Relaxed structures: Im-3m Na(110) on Fd-3m Ca2Nb2O7(110)

6 cells of Na(110) on 1 of Ca2Nb2O7(110), with [1-1-1] along [1-10]; the film is strained by +1.6% and +1.6% in the plane and −1.1% along its normal. The learned potential PET-MAD placed the film on the substrate, for up to three pairs of terminations. DFT then relaxed up to 6 Å on each side of the interface, with the rest of the substrate held and the rest of the film rigid, and the same atoms of each slab alone.

The interface (Ca20Na24Nb20O70), relaxed in r2SCAN+rVV10:
134
Lattice="7.3645 0 0 0 10.415 0 0 0 43.2" pbc="T T F"
O 1.492 2.868 6.977
O 5.863 2.868 6.984
Nb 7.36 3.786 7.477
Ca 3.673 4.006 7.533
O 1.39 5.416 7.746
O 5.986 5.421 7.745
O 3.684 6.147 8.934
Ca 1.875 1.319 9.185
Ca 5.483 1.318 9.188
O 0 7.291 9.209
O 3.681 10.117 9.245
O 3.678 2.783 9.255
O 0.001 3.284 9.287
Nb 1.745 6.417 9.3
Nb 5.614 6.416 9.302
O 7.363 0.307 9.455
O 2.253 7.931 10.457
O 5.115 7.932 10.46
O 1.471 5.232 10.694
O 5.891 5.231 10.694
Nb 3.682 9.238 10.838
Ca 0.001 9.172 10.996
Nb 0 3.808 11.177
Ca 3.682 3.805 11.219
O 2.259 0.065 11.514
O 5.102 0.066 11.517
O 1.462 2.675 11.489
O 5.9 2.676 11.487
O 0 0.596 12.921
Nb 1.841 1.302 12.921
Nb 5.523 1.302 12.921
O 3.682 2.008 12.921
O 0 4.612 12.921
O 3.682 5.207 12.921
Ca 1.841 6.509 12.921
Ca 5.523 6.509 12.921
O 0 7.811 12.921
O 3.682 8.407 12.921
O 2.262 0 14.341
O 5.102 0 14.341
O 1.42 2.604 14.341
O 5.945 2.604 14.341
Nb 0 3.906 14.762
Ca 3.682 3.906 14.762
Ca 0 9.113 14.762
Nb 3.682 9.113 14.762
O 1.42 5.207 15.184
O 5.945 5.207 15.184
O 2.262 7.811 15.184
O 5.102 7.811 15.184
O 0 0 16.603
Ca 1.841 1.302 16.603
Ca 5.523 1.302 16.603
O 3.682 2.604 16.603
O 0 3.2 16.603
O 3.682 5.803 16.603
Nb 1.841 6.509 16.603
Nb 5.523 6.509 16.603
O 0 7.215 16.603
O 3.682 9.819 16.603
O 1.42 5.207 18.023
O 5.945 5.207 18.023
O 2.262 7.811 18.023
O 5.102 7.811 18.023
Nb 0 3.906 18.445
Ca 3.682 3.906 18.445
Ca 0 9.113 18.445
Nb 3.682 9.113 18.445
O 2.262 0 18.866
O 5.102 0 18.866
O 1.42 2.604 18.866
O 5.945 2.604 18.866
O 3.68 5.293 20.213
Ca 1.858 6.608 20.198
Ca 5.501 6.611 20.2
O 0.001 0.655 20.302
Nb 1.873 1.262 20.252
Nb 5.505 1.257 20.253
O 3.683 2.066 20.277
O 7.363 4.739 20.25
O 7.363 7.895 20.346
O 3.68 8.503 20.337
O 2.223 0.065 21.732
O 5.137 0.065 21.73
O 1.46 2.668 21.702
O 5.897 2.669 21.702
Ca 3.679 3.926 21.939
Nb 7.363 3.849 21.971
Ca 7.364 9.223 22.186
O 1.463 5.308 22.413
O 5.886 5.304 22.408
Nb 3.679 9.253 22.399
O 2.269 7.991 22.891
O 5.088 7.987 22.88
Ca 1.859 1.452 23.834
Ca 5.5 1.456 23.833
O 7.361 0.243 23.947
O 3.677 2.821 23.877
O 7.358 3.522 23.895
Nb 1.732 6.377 23.895
Nb 5.588 6.363 23.889
O 3.683 10.2 24.006
O 3.672 5.954 24.068
O 7.351 7.277 24.096
O 1.491 5.376 25.495
O 5.868 5.369 25.486
Na 7.295 9.156 25.535
Ca 3.66 4.034 25.592
Nb 7.352 3.714 25.799
Na 3.626 9.138 25.991
O 1.492 2.7 26.141
O 5.853 2.692 26.152
Na 1.828 6.4 27.521
Na 5.779 6.402 27.518
Na 1.397 1.222 27.792
Na 5.174 1.477 27.868
Na 4.158 8.741 29.714
Na 0.482 8.679 29.881
Na 0.265 4.71 30.166
Na 3.962 4.902 30.286
Na 2.748 1.575 30.711
Na 6.4 1.487 30.801
Na 1.454 3.261 33.304
Na 5.136 3.261 33.304
Na 2.681 6.732 33.304
Na 6.363 6.732 33.304
Na 0.226 10.204 33.304
Na 3.908 10.204 33.304
Na 2.681 1.529 36.226
Na 6.363 1.529 36.226
Na 0.226 5 36.226
Na 3.909 5 36.226
Na 1.454 8.472 36.226
Na 5.136 8.472 36.226

The strained slab of Im-3m Na(110) alone (Na24), relaxed in r2SCAN+rVV10:
24
Lattice="7.3645 0 0 0 10.415 0 0 0 22.4" pbc="T T F"
Na 1.375 3.257 6.838
Na 5.053 3.253 6.833
Na 2.606 6.726 6.844
Na 6.28 6.717 6.845
Na 3.821 10.191 6.848
Na 0.143 10.195 6.852
Na 2.602 1.532 9.718
Na 6.286 1.534 9.722
Na 0.161 5.001 9.719
Na 3.844 5.002 9.716
Na 1.391 8.471 9.721
Na 5.071 8.473 9.72
Na 1.375 3.26 12.645
Na 5.057 3.26 12.645
Na 2.602 6.732 12.645
Na 6.284 6.732 12.645
Na 0.147 10.204 12.645
Na 3.829 10.204 12.645
Na 2.602 1.529 15.567
Na 6.284 1.529 15.567
Na 0.147 5 15.567
Na 3.83 5 15.567
Na 1.375 8.472 15.567
Na 5.057 8.472 15.567
